Relaxed structures from a DFT study of NO adsorbed on fluorinated α-Al2O3(0001), with 15.3 bridging F per nm²

They can include metastable forms and reference structures, such as a clean host or a free molecule. Learned potentials proposed many of the starting structures, and made any amorphous part.

The free adsorbate (NO, net moment 1 μB), relaxed in r2SCAN+rVV10:
2
NO
N 0.573 -0.019 0.006
O -0.573 0.019 -0.006

A slab (Al42F42NO43, net moment 1 μB), relaxed in r2SCAN+rVV10 with the first 28 atoms held:
128
Lattice="12.5758 0 0 -6.2879 10.891 0 0 0 23" pbc="T T F"
F 10.91 0.639 5
F 1.387 1.123 5.001
F 3.873 1.349 5.001
F 6.419 2.195 5.001
F 9.472 2.679 5
F -0.618 2.905 5
F 1.928 3.751 5
F 4.981 4.235 5
F 7.466 4.461 5
F -2.563 5.307 5
F 0.489 5.791 5
F 2.975 6.017 5
F 5.521 6.863 5
F -4.002 7.347 5
F -1.516 7.573 5
F 1.03 8.419 5.001
F 4.082 8.903 5
F 6.568 9.129 5
F -3.462 9.975 5
F -0.409 10.459 5
F 2.077 10.684 5
Al 5.391 1.038 5.824
Al 0.899 2.593 5.824
Al 8.984 4.149 5.824
Al 4.492 5.705 5.824
Al 0.001 7.261 5.824
Al -4.49 8.817 5.824
Al 3.594 10.373 5.824
Al 2.696 0.519 6.153
Al 10.78 2.075 6.152
Al 6.289 3.631 6.152
Al 1.797 5.186 6.152
Al -2.694 6.742 6.152
Al 5.391 8.298 6.152
Al 0.899 9.854 6.153
O 4.28 0.076 7.066
O 6.778 0.556 7.066
O 9.605 0.924 7.066
O -0.212 1.632 7.066
O 2.287 2.112 7.066
O 5.114 2.48 7.066
O 7.873 3.188 7.066
O 10.371 3.668 7.066
O 0.622 4.036 7.066
O 3.381 4.744 7.065
O 5.88 5.224 7.066
O 8.706 5.592 7.066
O -1.11 6.3 7.066
O 1.389 6.78 7.066
O 4.215 7.147 7.066
O 6.975 7.856 7.066
O -3.103 8.336 7.066
O -0.276 8.703 7.066
O 2.483 9.412 7.066
O 4.982 9.892 7.066
O -4.767 10.259 7.066
Al 0.001 0 7.881
Al 8.085 1.556 7.881
Al 3.594 3.112 7.88
Al -0.898 4.668 7.881
Al 7.187 6.224 7.881
Al 2.696 7.78 7.881
Al -1.796 9.335 7.881
Al 5.39 1.037 8.425
Al 0.899 2.593 8.426
Al 8.984 4.149 8.426
Al 4.492 5.705 8.425
Al 0.001 7.261 8.426
Al -4.49 8.817 8.425
Al 3.594 10.373 8.426
O 8.361 0.113 9.242
O 11.188 0.483 9.242
O 1.113 0.961 9.242
O 3.87 1.668 9.242
O 6.697 2.038 9.242
O 9.197 2.517 9.242
O -0.621 3.224 9.242
O 2.206 3.595 9.242
O 4.706 4.073 9.241
O 7.463 4.78 9.242
O -2.286 5.15 9.242
O 0.214 5.629 9.241
O 2.972 6.336 9.241
O 5.799 6.706 9.241
O 8.299 7.185 9.242
O -1.519 7.892 9.242
O 1.307 8.262 9.242
O 3.807 8.741 9.241
O 6.565 9.448 9.241
O -3.184 9.818 9.242
O -0.684 10.296 9.242
Al 2.695 0.518 10.163
Al 10.78 2.075 10.163
Al 6.289 3.63 10.162
Al 1.796 5.187 10.161
Al -2.694 6.742 10.163
Al 5.391 8.299 10.161
Al 0.899 9.854 10.163
Al 0.001 0 10.476
Al 8.085 1.556 10.476
Al 3.594 3.11 10.474
Al -0.897 4.668 10.476
Al 7.187 6.224 10.476
Al 2.695 7.78 10.477
Al -1.796 9.335 10.476
F 7.056 0.402 11.311
F 9.6 1.243 11.311
F -0.485 1.469 11.311
F 2.565 1.957 11.31
F 5.108 2.8 11.312
F 7.599 3.025 11.31
F -1.926 3.513 11.31
F 0.618 4.354 11.309
F 3.111 4.581 11.311
F 6.156 5.069 11.309
F 8.701 5.91 11.31
F -1.383 6.136 11.31
F 1.666 6.623 11.309
F 4.212 7.465 11.307
F 6.701 7.692 11.31
F -2.825 8.18 11.31
F -0.281 9.022 11.311
F 2.21 9.248 11.311
F 5.26 9.736 11.31
F -4.773 10.578 11.311
F -2.282 10.804 11.31
O 4.826 5.886 13.841
N 3.681 5.922 13.881

A slab (Al42F42NO43, net moment 1 μB), relaxed in r2SCAN+rVV10 with the first 28 atoms held:
128
Lattice="12.5758 0 0 -6.2879 10.891 0 0 0 23" pbc="T T F"
F 10.91 0.639 5
F 1.387 1.123 5.001
F 3.873 1.349 5.001
F 6.419 2.195 5.001
F 9.472 2.679 5
F -0.618 2.905 5
F 1.928 3.751 5
F 4.981 4.235 5
F 7.466 4.461 5
F -2.563 5.307 5
F 0.489 5.791 5
F 2.975 6.017 5
F 5.521 6.863 5
F -4.002 7.347 5
F -1.516 7.573 5
F 1.03 8.419 5.001
F 4.082 8.903 5
F 6.568 9.129 5
F -3.462 9.975 5
F -0.409 10.459 5
F 2.077 10.684 5
Al 5.391 1.038 5.824
Al 0.899 2.593 5.824
Al 8.984 4.149 5.824
Al 4.492 5.705 5.824
Al 0.001 7.261 5.824
Al -4.49 8.817 5.824
Al 3.594 10.373 5.824
Al 2.696 0.519 6.153
Al 10.78 2.075 6.152
Al 6.289 3.631 6.152
Al 1.797 5.186 6.152
Al -2.694 6.742 6.152
Al 5.391 8.298 6.152
Al 0.899 9.854 6.152
O 4.28 0.076 7.066
O 6.778 0.556 7.066
O 9.605 0.924 7.066
O -0.212 1.632 7.066
O 2.287 2.112 7.066
O 5.113 2.48 7.066
O 7.873 3.188 7.066
O 10.371 3.668 7.066
O 0.622 4.036 7.066
O 3.382 4.744 7.066
O 5.88 5.224 7.066
O 8.707 5.592 7.066
O -1.11 6.3 7.066
O 1.389 6.779 7.066
O 4.215 7.147 7.066
O 6.975 7.856 7.066
O -3.103 8.335 7.066
O -0.276 8.703 7.066
O 2.483 9.412 7.066
O 4.982 9.891 7.066
O -4.768 10.259 7.066
Al 0.001 0 7.881
Al 8.085 1.556 7.881
Al 3.594 3.112 7.88
Al -0.897 4.668 7.881
Al 7.187 6.224 7.881
Al 2.696 7.779 7.881
Al -1.796 9.335 7.881
Al 5.39 1.037 8.425
Al 0.899 2.593 8.425
Al 8.984 4.149 8.425
Al 4.492 5.705 8.425
Al 0.001 7.261 8.425
Al -4.49 8.817 8.426
Al 3.594 10.373 8.426
O 8.362 0.113 9.241
O 11.189 0.483 9.242
O 1.113 0.961 9.242
O 3.87 1.669 9.241
O 6.697 2.038 9.242
O 9.197 2.517 9.242
O -0.621 3.225 9.242
O 2.205 3.595 9.241
O 4.705 4.073 9.242
O 7.464 4.78 9.241
O -2.286 5.15 9.242
O 0.214 5.629 9.242
O 2.972 6.336 9.242
O 5.799 6.706 9.242
O 8.299 7.184 9.242
O -1.519 7.892 9.242
O 1.308 8.262 9.241
O 3.808 8.74 9.242
O 6.565 9.448 9.242
O -3.184 9.818 9.242
O -0.684 10.296 9.241
Al 2.695 0.519 10.163
Al 10.781 2.075 10.163
Al 6.289 3.631 10.161
Al 1.797 5.187 10.163
Al -2.694 6.743 10.163
Al 5.391 8.298 10.163
Al 0.899 9.853 10.161
Al 0.001 0 10.476
Al 8.087 1.556 10.476
Al 3.592 3.112 10.475
Al -0.898 4.668 10.476
Al 7.187 6.223 10.476
Al 2.696 7.78 10.476
Al -1.795 9.336 10.477
F 7.055 0.401 11.308
F 9.6 1.242 11.311
F -0.485 1.469 11.31
F 2.565 1.957 11.31
F 5.107 2.797 11.31
F 7.597 3.023 11.312
F -1.926 3.513 11.31
F 0.617 4.355 11.31
F 3.108 4.581 11.31
F 6.158 5.067 11.31
F 8.702 5.91 11.31
F -1.383 6.136 11.31
F 1.667 6.625 11.31
F 4.21 7.466 11.31
F 6.701 7.692 11.31
F -2.825 8.181 11.31
F -0.28 9.022 11.31
F 2.21 9.249 11.309
F 5.26 9.736 11.31
F -4.772 10.577 11.31
F -2.28 10.807 11.308
N 5.391 1.06 13.841
O 6.313 1.74 13.903

A slab (Al42F42NO43, net moment 1 μB), relaxed in r2SCAN+rVV10 with the first 28 atoms held:
128
Lattice="12.5758 0 0 -6.2879 10.891 0 0 0 23" pbc="T T F"
F 10.91 0.639 5
F 1.387 1.123 5.001
F 3.873 1.349 5.001
F 6.419 2.195 5.001
F 9.472 2.679 5
F -0.618 2.905 5
F 1.928 3.751 5
F 4.981 4.235 5
F 7.466 4.461 5
F -2.563 5.307 5
F 0.489 5.791 5
F 2.975 6.017 5
F 5.521 6.863 5
F -4.002 7.347 5
F -1.516 7.573 5
F 1.03 8.419 5.001
F 4.082 8.903 5
F 6.568 9.129 5
F -3.462 9.975 5
F -0.409 10.459 5
F 2.077 10.684 5
Al 5.391 1.038 5.824
Al 0.899 2.593 5.824
Al 8.984 4.149 5.824
Al 4.492 5.705 5.824
Al 0.001 7.261 5.824
Al -4.49 8.817 5.824
Al 3.594 10.373 5.824
Al 2.696 0.519 6.153
Al 10.78 2.075 6.152
Al 6.289 3.631 6.153
Al 1.797 5.186 6.152
Al -2.694 6.742 6.152
Al 5.39 8.298 6.152
Al 0.899 9.854 6.153
O 4.28 0.076 7.066
O 6.778 0.556 7.066
O 9.605 0.924 7.066
O -0.212 1.632 7.066
O 2.287 2.112 7.066
O 5.113 2.48 7.066
O 7.873 3.188 7.066
O 10.371 3.668 7.066
O 0.622 4.035 7.065
O 3.381 4.744 7.066
O 5.88 5.224 7.066
O 8.707 5.592 7.065
O -1.11 6.3 7.065
O 1.389 6.78 7.066
O 4.215 7.148 7.066
O 6.975 7.856 7.065
O -3.103 8.336 7.066
O -0.276 8.704 7.066
O 2.483 9.412 7.066
O 4.982 9.891 7.066
O -4.767 10.259 7.066
Al 0.001 0 7.881
Al 8.085 1.556 7.881
Al 3.594 3.112 7.881
Al -0.897 4.668 7.88
Al 7.187 6.224 7.88
Al 2.696 7.779 7.882
Al -1.795 9.336 7.881
Al 5.39 1.038 8.426
Al 0.899 2.593 8.426
Al 8.984 4.149 8.426
Al 4.492 5.705 8.425
Al 0.001 7.261 8.425
Al -4.49 8.817 8.425
Al 3.594 10.372 8.426
O 8.361 0.114 9.241
O 11.188 0.482 9.242
O 1.112 0.961 9.242
O 3.87 1.669 9.242
O 6.697 2.039 9.242
O 9.197 2.517 9.242
O -0.621 3.224 9.242
O 2.206 3.594 9.241
O 4.706 4.073 9.242
O 7.463 4.78 9.242
O -2.286 5.15 9.242
O 0.214 5.628 9.24
O 2.972 6.337 9.242
O 5.8 6.706 9.24
O 8.299 7.185 9.241
O -1.519 7.892 9.242
O 1.307 8.262 9.242
O 3.807 8.74 9.242
O 6.566 9.448 9.241
O -3.184 9.818 9.242
O -0.684 10.297 9.242
Al 2.696 0.519 10.163
Al 10.78 2.074 10.163
Al 6.288 3.631 10.162
Al 1.797 5.186 10.161
Al -2.693 6.742 10.163
Al 5.392 8.298 10.16
Al 0.899 9.855 10.163
Al 0 0 10.476
Al 8.085 1.556 10.476
Al 3.594 3.112 10.476
Al -0.897 4.667 10.476
Al 7.188 6.224 10.475
Al 2.694 7.781 10.48
Al -1.795 9.336 10.476
F 7.055 0.402 11.31
F 9.599 1.243 11.31
F -0.486 1.468 11.311
F 2.565 1.958 11.311
F 5.108 2.8 11.311
F 7.599 3.025 11.31
F -1.926 3.513 11.311
F 0.618 4.353 11.309
F 3.109 4.582 11.309
F 6.158 5.07 11.311
F 8.702 5.91 11.31
F -1.383 6.136 11.31
F 1.66 6.624 11.305
F 4.213 7.459 11.306
F 6.701 7.692 11.31
F -2.824 8.18 11.311
F -0.281 9.022 11.311
F 2.211 9.252 11.308
F 5.26 9.734 11.31
F -4.773 10.578 11.311
F -2.282 10.804 11.311
N 3.021 7.255 13.971
O 2.898 6.12 14.078

A slab (Al42F42NO43, net moment 1 μB), relaxed in r2SCAN+rVV10 with the first 28 atoms held:
128
Lattice="12.5758 0 0 -6.2879 10.891 0 0 0 23" pbc="T T F"
F 10.91 0.64 5
F 1.39 1.12 5
F 3.87 1.35 5
F 6.42 2.19 5
F 9.47 2.68 5
F -0.62 2.9 5
F 1.93 3.75 5
F 4.98 4.24 5
F 7.47 4.46 5
F -2.56 5.31 5
F 0.49 5.79 5
F 2.98 6.02 5
F 5.52 6.86 5
F -4 7.35 5
F -1.52 7.57 5
F 1.03 8.42 5
F 4.08 8.9 5
F 6.57 9.13 5
F -3.46 9.98 5
F -0.41 10.46 5
F 2.08 10.68 5
Al 5.39 1.04 5.82
Al 0.9 2.59 5.82
Al 8.98 4.15 5.82
Al 4.49 5.7 5.82
Al 0 7.26 5.82
Al -4.49 8.82 5.82
Al 3.59 10.37 5.82
Al 2.696 0.519 6.155
Al 10.778 2.074 6.153
Al 6.289 3.63 6.154
Al 1.797 5.186 6.152
Al -2.695 6.742 6.154
Al 5.39 8.296 6.152
Al 0.897 9.854 6.154
O 4.281 0.077 7.065
O 6.778 0.556 7.064
O 9.603 0.923 7.064
O -0.212 1.631 7.065
O 2.286 2.112 7.065
O 5.112 2.481 7.063
O 7.872 3.187 7.064
O 10.37 3.668 7.064
O 0.621 4.034 7.063
O 3.381 4.742 7.064
O 5.88 5.223 7.064
O 8.705 5.591 7.064
O -1.11 6.299 7.065
O 1.388 6.779 7.064
O 4.215 7.145 7.065
O 6.975 7.855 7.064
O -3.103 8.336 7.065
O -0.278 8.703 7.064
O 2.482 9.41 7.065
O 4.98 9.89 7.064
O -4.768 10.259 7.065
Al 0 -0.001 7.88
Al 8.085 1.555 7.88
Al 3.593 3.111 7.881
Al -0.898 4.667 7.879
Al 7.186 6.224 7.879
Al 2.695 7.778 7.88
Al -1.796 9.335 7.88
Al 5.39 1.037 8.424
Al 0.898 2.592 8.424
Al 8.983 4.148 8.423
Al 4.492 5.705 8.423
Al 0 7.26 8.424
Al -4.491 8.817 8.423
Al 3.593 10.372 8.423
O 8.361 0.112 9.24
O 11.188 0.482 9.24
O 1.112 0.961 9.241
O 3.87 1.668 9.24
O 6.697 2.038 9.24
O 9.196 2.516 9.24
O -0.622 3.224 9.24
O 2.205 3.593 9.24
O 4.705 4.072 9.24
O 7.463 4.78 9.24
O -2.287 5.15 9.24
O 0.214 5.628 9.24
O 2.971 6.335 9.24
O 5.799 6.705 9.24
O 8.299 7.184 9.24
O -1.52 7.892 9.24
O 1.307 8.261 9.24
O 3.806 8.74 9.24
O 6.564 9.447 9.239
O -3.184 9.817 9.24
O -0.684 10.296 9.24
Al 2.695 0.518 10.161
Al 10.78 2.074 10.161
Al 6.288 3.63 10.162
Al 1.797 5.186 10.161
Al -2.694 6.741 10.159
Al 5.389 8.298 10.16
Al 0.899 9.853 10.162
Al 0 -0.001 10.476
Al 8.085 1.555 10.475
Al 3.593 3.111 10.475
Al -0.898 4.667 10.474
Al 7.186 6.222 10.474
Al 2.695 7.778 10.475
Al -1.795 9.336 10.474
F 7.056 0.4 11.309
F 9.6 1.242 11.309
F -0.485 1.468 11.309
F 2.564 1.956 11.309
F 5.108 2.798 11.309
F 7.599 3.024 11.309
F -1.927 3.512 11.309
F 0.616 4.354 11.309
F 3.107 4.58 11.309
F 6.158 5.068 11.309
F 8.701 5.913 11.31
F -1.385 6.136 11.308
F 1.666 6.624 11.309
F 4.211 7.465 11.308
F 6.702 7.693 11.306
F -2.826 8.182 11.308
F -0.282 9.021 11.309
F 2.21 9.247 11.309
F 5.259 9.735 11.308
F -4.771 10.574 11.307
F -2.282 10.803 11.309
N -4.514 8.86 13.845
O -4.348 7.727 13.9
